Relaxed structures from a DFT study of interstitial O next to interstitial O in Y2O3 (Ia-3)

They can include metastable forms and reference structures, such as a clean host or a free molecule. Learned potentials proposed many of the starting structures, and made any amorphous part.

A periodic cell (O98Y64, charge +2, net moment 2 μB), relaxed in HSE06:
162
Lattice="0 -10.5872 -10.5872 10.5872 0 10.5872 -10.5872 -10.5872 0" pbc="T T T"
O -1.607 -11.856 -9.426
O -4.149 -14.268 -9.298
O -6.578 -17.031 -8.961
Y -7.946 -18.53 -7.928
Y -4.972 -15.866 -7.925
Y -2.659 -13.231 -7.921
Y -0.341 -10.586 -7.93
O -6.59 -14.693 -6.871
O -4.03 -11.744 -6.898
O 1.27 -9.429 -6.894
O -6.45 -19.573 -6.572
O -4.149 -17.475 -6.565
O -1.163 -12.193 -6.563
O -8.986 -17.15 -6.45
O -3.713 -14.599 -6.432
O -1.607 -9.315 -6.45
Y -5.291 -13.229 -5.621
Y 0.001 -7.946 -5.629
Y -2.668 -16.209 -5.296
Y -7.958 -15.529 -5.291
Y -2.642 -10.929 -5.291
Y 2.646 -10.247 -5.293
Y -5.297 -18.536 -4.957
Y 0.006 -13.23 -4.95
O -3.671 -19.912 -4.138
O -1.145 -17.488 -4.076
O -6.893 -17.141 -4.142
O -1.594 -14.621 -4.138
O 1.604 -11.855 -4.135
O -3.698 -9.317 -4.13
O -6.478 -14.278 -3.989
O -4.131 -12.198 -4.022
O 1.164 -8.985 -4.024
O -1.166 -6.911 -4.011
O -4.008 -17.056 -3.688
O 1.281 -14.724 -3.691
O -9.38 -14.617 -3.708
O -1.269 -11.747 -3.691
O 4.029 -9.426 -3.695
Y -2.645 -18.535 -2.667
Y -0.318 -15.895 -2.668
Y -2.624 -13.244 -2.652
Y -4.947 -10.61 -2.653
Y 0.343 -10.585 -2.652
Y 2.646 -7.946 -2.657
Y -5.606 -15.918 -2.649
Y 2.643 -13.222 -2.649
Y 5.635 -10.584 -2.645
Y -2.657 -7.948 -2.634
Y -0.378 -5.308 -2.611
Y -7.891 -13.397 -2.497
O 1.316 -17.082 -1.6
O -4.005 -14.733 -1.612
O -6.575 -11.788 -1.612
O 4.022 -11.74 -1.598
O -1.281 -9.425 -1.609
O 1.272 -6.428 -1.624
O -1.318 -20.059 -1.538
O -1.135 -14.298 -1.282
O 1.157 -12.184 -1.27
O -4.168 -8.991 -1.271
O 6.456 -8.977 -1.279
O 4.138 -6.905 -1.282
O -1.572 -17.176 -1.182
O 3.679 -14.601 -1.155
O -9.398 -12.322 -1.192
O -3.684 -11.86 -1.168
O 1.598 -9.306 -1.161
O -1.176 -3.672 -1.247
O -6.85 -14.654 -1.115
O 6.888 -11.859 -1.145
O -1.617 -6.556 -1.147
Y -0.009 -7.944 -0.354
Y 0.005 -18.528 -0.339
Y -5.246 -13.24 -0.338
Y 5.271 -13.231 -0.328
Y 2.651 -16.196 0.033
Y -2.625 -15.553 -0.015
Y -7.91 -10.966 0.032
Y 2.637 -10.924 -0.008
Y -2.65 -10.241 -0.013
Y 7.891 -10.247 0.049
Y 2.649 -5.664 0.002
Y -2.665 -4.944 0.025
Y -0.002 -13.232 0.337
Y 5.303 -7.928 0.329
Y -5.284 -7.94 0.378
Y -0.017 -2.692 0.423
O -1.603 -11.849 1.144
O -6.919 -9.315 1.136
O 3.699 -9.31 1.138
O 1.607 -14.598 1.17
O -3.715 -6.551 1.163
O 6.913 -6.567 1.15
O 1.621 -4.038 1.166
O 1.159 -17.493 1.257
O -4.127 -14.289 1.255
O -6.434 -12.195 1.268
O 4.119 -12.194 1.283
O -1.164 -8.975 1.259
O 9.431 -8.982 1.275
O 1.156 -6.894 1.252
O -1.271 -14.722 1.594
O 1.266 -11.736 1.615
O -4.036 -9.434 1.595
O 6.561 -9.414 1.609
O 4.035 -6.442 1.585
O -1.283 -4.135 1.626
O 1.279 -1.167 1.616
Y 0.334 -15.906 2.623
Y -2.674 -13.227 2.604
Y -0.358 -10.585 2.63
Y 4.983 -10.593 2.591
Y -2.696 -7.941 2.612
Y 2.653 -7.897 2.584
Y 7.953 -7.936 2.646
Y 0.365 -5.26 2.63
Y 5.652 -5.292 2.638
Y 2.62 -13.224 2.65
Y -5.64 -10.59 2.657
Y 2.669 -2.654 2.664
O -1.314 -6.409 3.626
O -4.026 -11.736 3.694
O 1.277 -9.362 3.681
O 9.317 -6.45 3.695
O 4.041 -4.145 3.698
O 1.117 -14.312 4.008
O -1.206 -12.206 3.998
O 4.199 -8.929 3.957
O 6.447 -6.9 4.018
O 1.172 -3.678 4.023
O 3.709 -11.809 4.144
O -1.652 -9.317 4.065
O 1.606 -6.528 4.083
O 6.927 -4.024 4.125
O 3.7 -1.276 4.137
Y -0.111 -7.836 4.752
Y 5.307 -2.652 4.948
Y 2.831 -10.106 5.106
Y -2.646 -10.932 5.282
Y 7.906 -5.694 5.287
Y 2.65 -4.954 5.301
Y -0.261 -13.477 5.52
O 1.33 -11.799 5.594
Y 5.325 -7.907 5.657
O 0.228 -9.339 6.518
O 1.288 -8.581 6.455
O 3.673 -6.579 6.505
O 8.858 -4.114 6.509
O 4.146 -3.685 6.565
O 6.473 -1.599 6.565
O 1.934 -11.542 6.731
O -1.209 -11.875 6.897
O 4.024 -9.398 6.873
O 6.543 -6.46 6.909
Y 4.95 -5.258 7.946
Y 7.878 -2.684 7.973
Y 2.82 -7.924 8.113
Y 0.123 -10.821 8.29
O 6.544 -4.138 9.013
O 1.557 -9.4 9.347
O 4.187 -6.856 9.371

A periodic cell (O98Y64, charge +1, net moment 1 μB), relaxed in HSE06:
162
Lattice="0 -10.5872 -10.5872 10.5872 0 10.5872 -10.5872 -10.5872 0" pbc="T T T"
O -1.616 -11.85 -9.417
O -4.154 -14.267 -9.295
O -6.573 -17.033 -8.95
Y -7.942 -18.532 -7.929
Y -4.973 -15.861 -7.915
Y -2.67 -13.224 -7.917
Y -0.345 -10.588 -7.931
O -6.596 -14.686 -6.864
O -4.038 -11.735 -6.888
O 1.271 -9.436 -6.894
O -6.45 -19.576 -6.57
O -4.151 -17.474 -6.561
O -1.166 -12.192 -6.56
O -8.984 -17.159 -6.445
O -3.724 -14.59 -6.424
O -1.606 -9.319 -6.45
Y -5.32 -13.205 -5.613
Y 0.001 -7.95 -5.631
Y -2.662 -16.212 -5.296
Y -7.96 -15.534 -5.285
Y -2.646 -10.933 -5.286
Y 2.647 -10.25 -5.294
Y -5.294 -18.54 -4.955
Y 0.007 -13.233 -4.951
O -3.673 -19.916 -4.138
O -1.173 -17.487 -4.059
O -6.895 -17.15 -4.142
O -1.591 -14.619 -4.14
O 1.604 -11.855 -4.134
O -3.692 -9.324 -4.126
O -6.487 -14.29 -3.975
O -4.131 -12.203 -4.016
O 1.163 -8.989 -4.025
O -1.167 -6.922 -4.013
O -4.015 -17.061 -3.688
O -9.388 -14.654 -3.7
O 1.282 -14.725 -3.697
O -1.267 -11.75 -3.689
O 4.029 -9.433 -3.696
Y -2.637 -18.535 -2.67
Y -0.314 -15.905 -2.67
Y -2.625 -13.247 -2.651
Y -4.961 -10.614 -2.652
Y 2.645 -7.951 -2.656
Y -5.605 -15.924 -2.647
Y 2.646 -13.224 -2.649
Y 0.343 -10.589 -2.649
Y 5.64 -10.585 -2.645
Y -2.663 -7.957 -2.634
Y -0.386 -5.321 -2.613
Y -7.917 -13.433 -2.464
O -1.296 -20.052 -1.56
O 1.311 -17.043 -1.565
O -4.002 -14.738 -1.612
O -6.58 -11.811 -1.601
O 4.023 -11.733 -1.595
O -1.281 -9.432 -1.608
O 1.27 -6.436 -1.63
O -1.135 -14.303 -1.283
O -9.433 -12.257 -1.253
O 1.157 -12.187 -1.271
O -4.166 -8.996 -1.266
O 6.461 -8.979 -1.277
O 4.136 -6.919 -1.285
O -1.576 -17.177 -1.175
O 3.685 -14.588 -1.152
O -3.685 -11.867 -1.162
O 1.596 -9.31 -1.159
O -1.17 -3.687 -1.25
O -6.835 -14.675 -1.094
O 6.893 -11.853 -1.144
O -1.623 -6.564 -1.143
Y -0.013 -7.947 -0.352
Y 0.014 -18.519 -0.336
Y -5.249 -13.243 -0.335
Y 5.273 -13.22 -0.322
Y 2.66 -16.188 0.036
Y -2.624 -15.556 -0.015
Y -7.921 -10.952 0.01
Y 2.637 -10.924 0.001
Y -2.656 -10.242 -0.01
Y 7.908 -10.24 0.039
Y 2.645 -5.672 0.005
Y -2.666 -4.941 0.027
Y 0.001 -13.237 0.338
Y 5.304 -7.936 0.333
Y -5.284 -7.932 0.373
Y -0.026 -2.662 0.39
O -1.61 -11.857 1.137
O -6.916 -9.315 1.136
O 3.7 -9.306 1.137
O 1.609 -4.021 1.14
O 1.61 -14.596 1.179
O 1.145 -6.879 1.237
O 6.916 -6.57 1.153
O -3.712 -6.547 1.172
O 1.166 -17.496 1.268
O -4.126 -14.294 1.258
O -6.439 -12.191 1.264
O 4.114 -12.187 1.291
O -1.176 -8.976 1.253
O 9.435 -8.979 1.275
O -1.27 -14.728 1.594
O 1.256 -11.745 1.606
O -4.036 -9.428 1.6
O 6.562 -9.42 1.612
O 4.042 -6.435 1.574
O -1.29 -4.115 1.616
O 1.275 -1.157 1.597
Y 0.338 -15.909 2.624
Y -2.672 -13.23 2.604
Y -0.362 -10.579 2.627
Y 4.949 -10.574 2.633
Y -2.681 -7.936 2.627
Y 2.642 -7.887 2.59
Y 7.947 -7.943 2.647
Y 0.35 -5.26 2.628
Y 5.65 -5.297 2.639
Y 2.662 -2.652 2.65
Y 2.615 -13.201 2.673
Y -5.641 -10.589 2.65
O 1.26 -9.346 3.569
O -1.307 -6.414 3.643
O -4.026 -11.739 3.69
O 9.317 -6.455 3.696
O 4.041 -4.138 3.689
O 1.111 -14.33 4.01
O -1.205 -12.219 3.993
O 4.156 -8.905 3.984
O 6.447 -6.906 4.02
O 1.608 -6.494 4.048
O 1.169 -3.662 4.014
O 3.695 -11.778 4.145
O -1.654 -9.328 4.077
O 6.925 -4.028 4.127
O 3.696 -1.275 4.131
Y -0.071 -7.873 4.816
Y 5.306 -2.649 4.946
Y 2.7 -10.027 5.172
Y -2.636 -10.935 5.281
Y 7.902 -5.7 5.29
Y 2.651 -4.958 5.292
Y -0.259 -13.481 5.522
O 1.436 -11.932 5.556
Y 5.309 -7.918 5.665
O 1.533 -8.294 6.277
O 0.66 -9.444 6.354
O 3.721 -6.535 6.496
O 8.854 -4.117 6.511
O 4.146 -3.665 6.564
O 6.48 -1.6 6.567
O 2.11 -11.713 6.653
O -1.193 -11.869 6.876
O 4.047 -9.399 6.914
O 6.556 -6.463 6.916
Y 4.961 -5.25 7.944
Y 7.902 -2.665 7.979
Y 0.193 -10.69 8.139
Y 2.793 -7.902 8.077
O 6.556 -4.121 9.016
O 1.58 -9.355 9.361
O 4.196 -6.833 9.368

A periodic cell (O98Y64), relaxed in HSE06:
162
Lattice="0 -10.5872 -10.5872 10.5872 0 10.5872 -10.5872 -10.5872 0" pbc="T T T"
O -1.615 -11.85 -9.421
O -4.153 -14.265 -9.302
O -6.572 -17.037 -8.956
Y -7.943 -18.535 -7.937
Y -4.968 -15.861 -7.925
Y -2.667 -13.221 -7.928
Y -0.345 -10.589 -7.938
O -6.587 -14.69 -6.887
O -4.039 -11.728 -6.894
O 1.271 -9.435 -6.895
O -6.449 -19.574 -6.567
O -4.154 -17.472 -6.564
O -1.167 -12.192 -6.563
O -8.98 -17.161 -6.451
O -1.602 -9.319 -6.456
O -3.718 -14.588 -6.436
Y -5.319 -13.203 -5.63
Y 0 -7.946 -5.637
Y -2.665 -16.208 -5.296
Y -7.951 -15.542 -5.29
Y -2.646 -10.93 -5.288
Y 2.649 -10.243 -5.293
Y -5.29 -18.534 -4.95
Y 0.003 -13.23 -4.951
O -3.683 -19.914 -4.141
O -1.169 -17.47 -4.071
O -6.891 -17.154 -4.142
O -1.594 -14.613 -4.143
O 1.603 -11.851 -4.135
O -3.662 -9.312 -4.133
O -6.454 -14.293 -4.014
O -4.132 -12.197 -4.021
O 1.162 -8.983 -4.025
O -1.16 -6.911 -4.018
O -4.011 -17.058 -3.688
O -9.34 -14.748 -3.686
O 1.278 -14.719 -3.695
O -1.266 -11.746 -3.69
O 4.026 -9.429 -3.691
Y -2.61 -18.552 -2.68
Y -5.614 -15.904 -2.651
Y -0.316 -15.905 -2.67
Y -2.63 -13.243 -2.651
Y 2.645 -7.942 -2.653
Y -7.902 -13.318 -2.59
Y 2.645 -13.222 -2.65
Y -4.952 -10.599 -2.647
Y 0.344 -10.584 -2.649
Y 5.639 -10.584 -2.646
Y -2.654 -7.945 -2.64
Y -0.364 -5.309 -2.628
O -1.258 -20.06 -1.583
O 1.311 -17.04 -1.573
O -4.003 -14.736 -1.609
O 4.019 -11.731 -1.596
O -1.274 -9.428 -1.609
O 1.269 -6.452 -1.615
O -6.504 -11.777 -1.519
O -1.135 -14.3 -1.283
O 1.154 -12.185 -1.271
O -4.147 -8.987 -1.263
O 6.472 -8.975 -1.283
O 4.137 -6.905 -1.285
O -1.178 -3.688 -1.262
O -1.576 -17.177 -1.183
O 3.68 -14.586 -1.153
O -9.425 -12.291 -1.236
O -3.655 -11.87 -1.162
O 1.601 -9.313 -1.161
O -6.862 -14.63 -1.147
O 6.887 -11.854 -1.149
O -1.616 -6.563 -1.144
Y 0.022 -18.54 -0.355
Y -0.005 -7.94 -0.35
Y -5.257 -13.24 -0.334
Y 5.276 -13.218 -0.327
Y 2.654 -16.194 0.03
Y -2.623 -15.554 -0.015
Y -7.917 -10.96 0.007
Y 2.637 -10.924 0.004
Y -2.648 -10.242 -0.01
Y 7.932 -10.239 0.011
Y 2.65 -5.643 -0.012
Y -2.663 -4.94 0.013
Y -0.001 -13.235 0.34
Y 5.307 -7.934 0.328
Y -5.284 -7.936 0.369
Y -0.019 -2.661 0.376
O -6.908 -9.32 1.145
O 3.701 -9.303 1.138
O 6.917 -6.57 1.148
O 1.607 -14.598 1.175
O -1.609 -11.86 1.15
O 1.154 -6.878 1.238
O -3.713 -6.548 1.163
O 1.61 -4.02 1.151
O 1.165 -17.493 1.268
O -4.112 -14.293 1.269
O -6.437 -12.204 1.292
O 4.117 -12.181 1.287
O -1.174 -8.973 1.255
O 9.439 -8.981 1.268
O -1.264 -14.729 1.596
O 1.255 -11.745 1.601
O -4.034 -9.43 1.599
O 6.564 -9.422 1.603
O 4.042 -6.432 1.57
O -1.292 -4.116 1.608
O 1.272 -1.16 1.606
Y 0.345 -15.896 2.638
Y -2.651 -13.238 2.633
Y -0.365 -10.578 2.634
Y 4.941 -10.566 2.641
Y -2.681 -7.935 2.624
Y 2.647 -7.898 2.606
Y 7.949 -7.943 2.641
Y 0.352 -5.258 2.62
Y 5.652 -5.294 2.639
Y 2.617 -13.204 2.672
Y -5.638 -10.593 2.652
Y 2.655 -2.648 2.654
O 1.258 -9.37 3.576
O -1.314 -6.405 3.632
O -4.022 -11.747 3.688
O 9.323 -6.458 3.689
O 4.034 -4.14 3.69
O 1.127 -14.306 4.022
O -1.176 -12.207 4.019
O 4.138 -8.933 4.008
O 6.463 -6.896 4.011
O 1.609 -6.488 4.039
O 1.16 -3.662 4.018
O 3.669 -11.798 4.141
O -1.663 -9.32 4.074
O 6.912 -4.026 4.133
O 3.692 -1.271 4.139
Y -0.066 -7.862 4.802
Y 5.298 -2.648 4.943
Y 2.659 -10.114 5.222
Y -2.64 -10.935 5.291
Y 7.931 -5.667 5.286
Y 2.647 -4.957 5.293
Y -0.117 -13.348 5.605
Y 5.309 -7.914 5.656
O 1.462 -11.969 6.216
O 0.6 -9.378 6.331
O 1.547 -8.289 6.258
O 3.726 -6.52 6.487
O 8.934 -4.066 6.467
O 4.137 -3.662 6.564
O 6.444 -1.602 6.564
O -1.298 -11.821 6.914
O 4.115 -9.332 6.927
O 6.572 -6.439 6.908
O 2.406 -11.307 7.074
Y 4.959 -5.251 7.939
Y 7.902 -2.661 7.956
Y 0.286 -10.738 8.054
Y 2.798 -7.915 8.067
O 6.55 -4.123 9.011
O 1.602 -9.347 9.382
O 4.196 -6.834 9.365

A periodic cell (O98Y64, charge -2), relaxed in HSE06:
162
Lattice="0 -10.5872 -10.5872 10.5872 0 10.5872 -10.5872 -10.5872 0" pbc="T T T"
O -1.601 -11.85 -9.428
O -4.137 -14.253 -9.315
O -6.576 -17.031 -8.975
Y -7.931 -18.532 -7.942
Y -4.995 -15.822 -7.939
Y -2.641 -13.228 -7.94
Y -0.345 -10.586 -7.939
O -6.584 -14.682 -6.858
O -3.956 -11.728 -6.909
O 1.28 -9.447 -6.911
O -6.433 -19.575 -6.559
O -1.139 -12.194 -6.565
O -4.204 -17.425 -6.523
O -3.674 -14.599 -6.459
O -1.595 -9.323 -6.454
O -8.953 -17.214 -6.442
Y -5.265 -13.228 -5.612
Y 0.005 -7.942 -5.648
Y -2.657 -16.194 -5.264
Y -7.939 -15.549 -5.291
Y -2.636 -10.926 -5.289
Y 2.65 -10.242 -5.304
Y 0.004 -13.231 -4.951
Y -5.303 -18.525 -4.922
O 1.618 -11.86 -4.158
O -3.692 -19.896 -4.135
O -6.873 -17.15 -4.13
O -1.608 -14.594 -4.129
O -3.69 -9.311 -4.146
O -1.148 -6.891 -4.051
O -1.174 -17.466 -4.014
O -6.427 -14.279 -3.994
O -4.107 -12.178 -4
O 1.177 -8.977 -4.048
O -4.017 -17.036 -3.666
O -9.285 -14.675 -3.69
O 1.263 -14.723 -3.694
O -1.251 -11.744 -3.699
O 4.032 -9.436 -3.694
Y 0.365 -10.578 -2.666
Y -2.645 -7.919 -2.66
Y 2.672 -7.932 -2.671
Y -0.351 -5.23 -2.705
Y -2.637 -18.534 -2.646
Y -5.623 -15.866 -2.634
Y -0.346 -15.882 -2.642
Y -7.921 -13.236 -2.597
Y -2.626 -13.204 -2.628
Y 2.644 -13.236 -2.65
Y -4.944 -10.561 -2.639
Y 5.644 -10.596 -2.641
O -1.252 -9.402 -1.68
O 1.311 -6.405 -1.668
O -1.276 -20.004 -1.583
O 1.267 -17.033 -1.601
O -4.006 -14.697 -1.613
O 4.027 -11.755 -1.622
O -6.529 -11.734 -1.56
O -1.159 -14.289 -1.278
O 1.144 -12.204 -1.324
O -4.111 -8.965 -1.257
O 6.451 -8.983 -1.275
O 4.15 -6.897 -1.277
O -1.604 -6.486 -1.256
O -1.159 -3.656 -1.268
O -1.607 -17.153 -1.156
O 3.682 -14.608 -1.158
O -9.413 -12.197 -1.195
O 6.893 -11.852 -1.152
O 1.657 -9.309 -1.232
O -6.848 -14.609 -1.116
O -3.642 -11.823 -1.136
Y 0.065 -7.867 -0.472
Y 0.006 -18.526 -0.346
Y -5.265 -13.213 -0.336
Y 5.275 -13.222 -0.327
Y 2.638 -16.209 0.016
Y -2.65 -15.541 0
Y -7.933 -10.936 0.016
Y 2.643 -10.925 -0.015
Y -2.565 -10.219 0.027
Y 7.941 -10.239 0.001
Y 2.665 -5.623 -0.005
Y -2.65 -4.959 -0.007
Y -0.002 -13.24 0.336
Y -5.281 -7.936 0.348
Y 5.292 -7.943 0.343
Y -0.003 -2.645 0.358
O -1.55 -8.276 0.969
O -0.614 -9.377 1.089
O 3.693 -9.303 1.141
O 1.578 -14.61 1.181
O -1.631 -11.915 1.199
O -6.881 -9.317 1.158
O 1.17 -6.855 1.217
O 6.902 -6.574 1.156
O -3.738 -6.534 1.197
O 1.6 -4.02 1.158
O 1.175 -17.513 1.264
O -4.168 -14.314 1.26
O -6.454 -12.203 1.282
O 4.116 -12.163 1.286
O 9.435 -8.979 1.274
O 1.255 -11.751 1.441
O -1.293 -14.755 1.597
O -4.015 -9.452 1.641
O 6.575 -9.425 1.592
O 4.032 -6.436 1.581
O -1.28 -4.14 1.597
O 1.274 -1.157 1.629
Y 0.34 -15.906 2.635
Y -2.69 -13.253 2.638
Y -5.649 -10.602 2.648
Y 2.633 -7.926 2.626
Y 0.325 -5.307 2.626
Y 5.629 -5.313 2.649
Y 2.636 -2.656 2.649
Y 4.967 -10.588 2.65
Y 7.937 -7.944 2.651
Y 2.504 -13.089 2.818
Y -2.777 -7.922 2.782
Y -0.18 -10.813 2.876
O 1.233 -9.236 3.644
O -4.088 -11.765 3.695
O 9.309 -6.473 3.682
O -1.316 -6.441 3.718
O 4.004 -4.146 3.687
O 4.106 -8.973 3.999
O 6.444 -6.921 4.014
O 1.139 -3.687 4.013
O 1.12 -14.479 4.055
O -1.377 -12.318 4.096
O 1.243 -11.832 4.134
O -1.614 -9.35 4.104
O 1.582 -6.514 4.116
O 6.846 -4.053 4.137
O 3.666 -1.282 4.137
O 3.894 -11.822 4.177
Y -0.008 -7.925 4.93
Y 5.276 -2.662 4.947
Y 2.52 -10.355 5.19
Y -2.676 -10.966 5.291
Y 7.941 -5.63 5.29
Y 2.631 -4.948 5.288
Y 0.138 -13.106 5.552
Y 5.255 -7.969 5.629
O 3.669 -6.562 6.448
O 8.96 -4.022 6.454
O 1.119 -8.979 6.56
O 4.126 -3.698 6.564
O 6.437 -1.61 6.569
O 1.703 -11.805 6.699
O -1.255 -11.713 6.904
O 4.032 -9.419 6.92
O 6.547 -6.447 6.881
Y 2.647 -7.967 7.916
Y 4.943 -5.299 7.941
Y 7.962 -2.648 7.921
Y 0.364 -10.593 7.975
O 6.556 -4.132 8.989
O 4.136 -6.899 9.322
O 1.611 -9.313 9.448

A periodic cell (O98Y64, charge +2, net moment 2 μB), relaxed in DD-r2SCAN (26.7% exact exchange):
162
Lattice="0 -10.5661 -10.5661 10.5661 0 10.5661 -10.5661 -10.5661 0" pbc="T T T"
O -1.603 -11.832 -9.41
O -4.141 -14.238 -9.28
O -6.565 -16.996 -8.944
Y -7.93 -18.492 -7.914
Y -4.965 -15.834 -7.91
Y -2.655 -13.203 -7.907
Y -0.339 -10.564 -7.915
O -6.577 -14.663 -6.859
O -4.024 -11.72 -6.885
O 1.267 -9.409 -6.882
O -6.438 -19.532 -6.56
O -4.141 -17.439 -6.553
O -1.161 -12.168 -6.551
O -8.969 -17.114 -6.439
O -3.705 -14.569 -6.421
O -1.604 -9.295 -6.438
Y -5.282 -13.201 -5.609
Y 0 -7.929 -5.618
Y -2.662 -16.174 -5.286
Y -7.943 -15.499 -5.282
Y -2.637 -10.905 -5.282
Y 2.641 -10.227 -5.284
Y -5.286 -18.498 -4.95
Y 0.006 -13.203 -4.943
O -3.664 -19.871 -4.13
O -1.139 -17.457 -4.067
O -6.881 -17.106 -4.135
O -1.59 -14.592 -4.131
O 1.601 -11.83 -4.128
O -3.691 -9.298 -4.123
O -6.467 -14.248 -3.984
O -4.123 -12.174 -4.015
O 1.161 -8.965 -4.017
O -1.164 -6.896 -4.003
O -4 -17.021 -3.682
O 1.278 -14.693 -3.684
O -9.365 -14.584 -3.703
O -1.266 -11.723 -3.685
O 4.021 -9.406 -3.689
Y -2.64 -18.497 -2.661
Y -0.315 -15.863 -2.664
Y 2.64 -7.928 -2.653
Y -5.593 -15.884 -2.645
Y -2.619 -13.216 -2.648
Y 2.638 -13.195 -2.645
Y -4.939 -10.588 -2.649
Y 0.34 -10.562 -2.647
Y 5.622 -10.562 -2.641
Y -2.653 -7.93 -2.63
Y -0.376 -5.294 -2.606
Y -7.878 -13.366 -2.497
O 1.311 -17.05 -1.6
O -3.997 -14.702 -1.611
O -6.563 -11.762 -1.613
O 4.014 -11.716 -1.596
O -1.279 -9.404 -1.607
O 1.269 -6.413 -1.622
O -1.317 -20.017 -1.54
O -1.132 -14.269 -1.28
O 1.154 -12.159 -1.268
O -4.161 -8.971 -1.27
O 6.442 -8.958 -1.276
O 4.129 -6.891 -1.28
O -1.571 -17.14 -1.18
O 3.669 -14.571 -1.154
O -9.376 -12.3 -1.189
O -3.677 -11.835 -1.167
O 1.595 -9.286 -1.159
O -1.173 -3.66 -1.245
O -6.836 -14.624 -1.115
O 6.874 -11.835 -1.144
O -1.614 -6.541 -1.145
Y -0.009 -7.926 -0.352
Y 0.003 -18.493 -0.34
Y -5.238 -13.213 -0.339
Y 5.26 -13.204 -0.326
Y 2.644 -16.162 0.03
Y -2.62 -15.523 -0.016
Y -7.896 -10.942 0.029
Y 2.631 -10.9 -0.009
Y -2.645 -10.221 -0.014
Y 7.874 -10.226 0.047
Y 2.645 -5.65 0.001
Y -2.661 -4.935 0.025
Y -0.002 -13.204 0.333
Y 5.292 -7.912 0.327
Y -5.274 -7.923 0.374
Y -0.016 -2.687 0.421
O -1.6 -11.823 1.14
O -6.907 -9.295 1.131
O 3.69 -9.291 1.137
O 6.9 -6.553 1.147
O 1.603 -14.569 1.166
O 1.153 -6.879 1.25
O -3.708 -6.536 1.16
O 1.618 -4.03 1.163
O 1.156 -17.459 1.252
O -4.119 -14.26 1.25
O -6.421 -12.171 1.263
O 4.11 -12.168 1.28
O -1.162 -8.955 1.257
O 9.411 -8.964 1.27
O -1.269 -14.69 1.591
O 1.263 -11.711 1.611
O -4.028 -9.414 1.59
O 6.546 -9.394 1.606
O 4.027 -6.428 1.582
O -1.281 -4.127 1.622
O 1.276 -1.163 1.612
Y 0.332 -15.874 2.615
Y -2.67 -13.197 2.596
Y 2.614 -13.197 2.645
Y -0.355 -10.562 2.625
Y 4.973 -10.571 2.588
Y -2.691 -7.923 2.606
Y 2.647 -7.881 2.58
Y 7.936 -7.92 2.64
Y 5.639 -5.281 2.631
Y 0.361 -5.25 2.625
Y -5.628 -10.568 2.65
Y 2.664 -2.648 2.657
O -1.312 -6.395 3.618
O -4.018 -11.711 3.685
O 1.273 -9.344 3.677
O 9.298 -6.435 3.687
O 4.034 -4.136 3.69
O 1.115 -14.281 3.999
O -1.203 -12.179 3.988
O 4.189 -8.91 3.95
O 6.432 -6.886 4.009
O 1.17 -3.671 4.014
O 3.696 -11.785 4.139
O -1.649 -9.297 4.058
O 1.603 -6.517 4.077
O 6.916 -4.015 4.116
O 3.692 -1.273 4.128
Y -0.11 -7.819 4.744
Y 5.297 -2.645 4.939
Y 2.821 -10.084 5.101
Y -2.639 -10.907 5.272
Y 7.888 -5.682 5.276
Y 2.645 -4.946 5.29
Y -0.267 -13.454 5.503
O 1.316 -11.772 5.58
Y 5.312 -7.892 5.642
O 1.279 -8.586 6.445
O 0.223 -9.339 6.493
O 3.662 -6.569 6.49
O 8.835 -4.109 6.499
O 4.137 -3.678 6.551
O 6.459 -1.595 6.551
O 1.913 -11.521 6.714
O -1.207 -11.854 6.879
O 4.014 -9.382 6.86
O 6.528 -6.447 6.895
Y 4.94 -5.249 7.93
Y 7.859 -2.679 7.955
Y 2.809 -7.912 8.094
Y 0.119 -10.807 8.273
O 6.529 -4.131 8.996
O 1.551 -9.385 9.323
O 4.176 -6.843 9.351
